Relaxed crystal structures

U3Co3Sb4 (I-43d), relaxed in r2SCAN:
{"group": "I-43d", "cell": {"a": 9.381}, "sites": [["U", "12a", 0.375, 0, 0.25], ["Co", "12b", 0.875, 0, 0.25], ["Sb", "16c", 0.0807, 0.0807, 0.0807]]}

La3Cu3Sb4 (I-43d), relaxed in PBE:
{"group": "I-43d", "cell": {"a": 9.908}, "sites": [["La", "12a", 0.375, 0, 0.25], ["Cu", "12b", 0.875, 0, 0.25], ["Sb", "16c", 0.0796, 0.0796, 0.0796]]}

Li3La3Sb4 (I-43d), relaxed in r2SCAN:
{"group": "I-43d", "cell": {"a": 10.068}, "sites": [["La", "12a", 0.375, 0, 0.25], ["Li", "12b", 0.875, 0, 0.25], ["Sb", "16c", 0.0729, 0.0729, 0.0729]]}

Li3La3Sb4 (R-3m), relaxed in r2SCAN:
{"group": "R-3m", "cell": {"a": 4.64, "c": 45.178}, "sites": [["La", "3a", 0, 0, 0], ["La", "6c", 0, 0, 0.4173], ["Sb", "6c", 0, 0, 0.2914], ["Sb", "6c", 0, 0, 0.1267], ["Li", "3b", 0, 0, 0.5], ["Li", "6c", 0, 0, 0.1902]]}

Ca3La3Sb4 (I4mm), relaxed in r2SCAN:
{"group": "I4mm", "cell": {"a": 4.682, "c": 30.436}, "sites": [["Ca", "4b", 0, 0.5, 0], ["Sb", "2a", 0, 0, 0.0737], ["La", "2a", 0, 0, 0.1919], ["Sb", "2a", 0, 0, 0.2975], ["La", "2a", 0, 0, 0.3995], ["Ca", "2a", 0, 0, 0.5955], ["Sb", "2a", 0, 0, 0.6948], ["La", "2a", 0, 0, 0.801], ["Sb", "2a", 0, 0, 0.92]]}

Ba3Ca3Sb4 (Pmc21), relaxed in r2SCAN:
{"group": "Pmc2_1", "cell": {"a": 4.941, "b": 12.421, "c": 12.665}, "sites": [["Sb", "2a", 0, 0.0733, 0.978], ["Sb", "2b", 0.5, 0.4495, -0.0083], ["Sb", "2a", 0, 0.2551, 0.2671], ["Sb", "2b", 0.5, 0.2043, 0.6749], ["Ba", "2a", 0, 0.6403, 0.0306], ["Ba", "2b", 0.5, 0.8984, 0.9181], ["Ba", "2a", 0, 0.3092, 0.8567], ["Ca", "2b", 0.5, 0.201, 0.0834], ["Ca", "2a", 0, 0.9579, 0.2012], ["Ca", "2b", 0.5, 0.5765, 0.7547]]}

Ca3La3Sb4 (Pmc21), relaxed in r2SCAN:
{"group": "Pmc2_1", "cell": {"a": 4.557, "b": 12.322, "c": 12.252}, "sites": [["Sb", "2a", 0, 0.0721, 0.978], ["Sb", "2b", 0.5, 0.4303, -0.0006], ["Sb", "2a", 0, 0.2528, 0.3032], ["Sb", "2b", 0.5, 0.2372, 0.6738], ["La", "2a", 0, 0.6159, 0.0408], ["La", "2b", 0.5, 0.8879, 0.9361], ["La", "2a", 0, 0.3059, 0.8618], ["Ca", "2b", 0.5, 0.1904, 0.1171], ["Ca", "2a", 0, 0.958, 0.2128], ["Ca", "2b", 0.5, 0.5568, 0.7664]]}

Ca3La3Sb4 (Cmmm), relaxed in r2SCAN:
{"group": "Cmmm", "cell": {"a": 12.165, "b": 12.152, "c": 8.766}, "sites": [["Ca", "4g", 0.1446, 0, 0], ["La", "4h", 0.1501, 0, 0.5], ["La", "4i", 0, 0.3508, 0], ["La", "4j", 0, 0.351, 0.5], ["Sb", "8o", 0.3429, 0, 0.245], ["Sb", "8n", 0, 0.156, 0.2504], ["Ca", "8m", 0.25, 0.25, 0.2544]]}

Ca3La3Sb4 (Amm2), relaxed in r2SCAN:
{"group": "Amm2", "cell": {"a": 4.383, "b": 12.154, "c": 12.16}, "sites": [["Ca", "2a", 0, 0, 0.146], ["La", "2a", 0, 0, 0.852], ["La", "4d", 0, 0.352, -0.0057], ["Sb", "2b", 0.5, 0, 0.3358], ["Sb", "2b", 0.5, 0, 0.652], ["Sb", "4e", 0.5, 0.1568, -0.0079], ["Ca", "4e", 0.5, 0.248, 0.2429]]}

Ca3La3Sb4 (P4/nmm), relaxed in r2SCAN:
{"group": "P4/nmm", "origin": 2, "cell": {"a": 4.676, "c": 30.414}, "sites": [["Ca", "4f", 0.75, 0.25, 0.1449], ["Ca", "2c", 0.25, 0.25, 0.2406], ["La", "2c", 0.25, 0.25, 0.0418], ["La", "2c", 0.25, 0.25, 0.6613], ["La", "2c", 0.25, 0.25, 0.4472], ["Sb", "2c", 0.25, 0.25, 0.9329], ["Sb", "2c", 0.25, 0.25, 0.7806], ["Sb", "2c", 0.25, 0.25, 0.3402], ["Sb", "2c", 0.25, 0.25, 0.5548]]}

La3Yb3Sb4 (P4/nmm), relaxed in r2SCAN:
{"group": "P4/nmm", "origin": 2, "cell": {"a": 4.642, "c": 30.075}, "sites": [["Yb", "4f", 0.75, 0.25, 0.144], ["Yb", "2c", 0.25, 0.25, 0.2376], ["La", "2c", 0.25, 0.25, 0.0425], ["La", "2c", 0.25, 0.25, 0.6628], ["La", "2c", 0.25, 0.25, 0.4465], ["Sb", "2c", 0.25, 0.25, 0.9321], ["Sb", "2c", 0.25, 0.25, 0.7814], ["Sb", "2c", 0.25, 0.25, 0.3376], ["Sb", "2c", 0.25, 0.25, 0.5552]]}
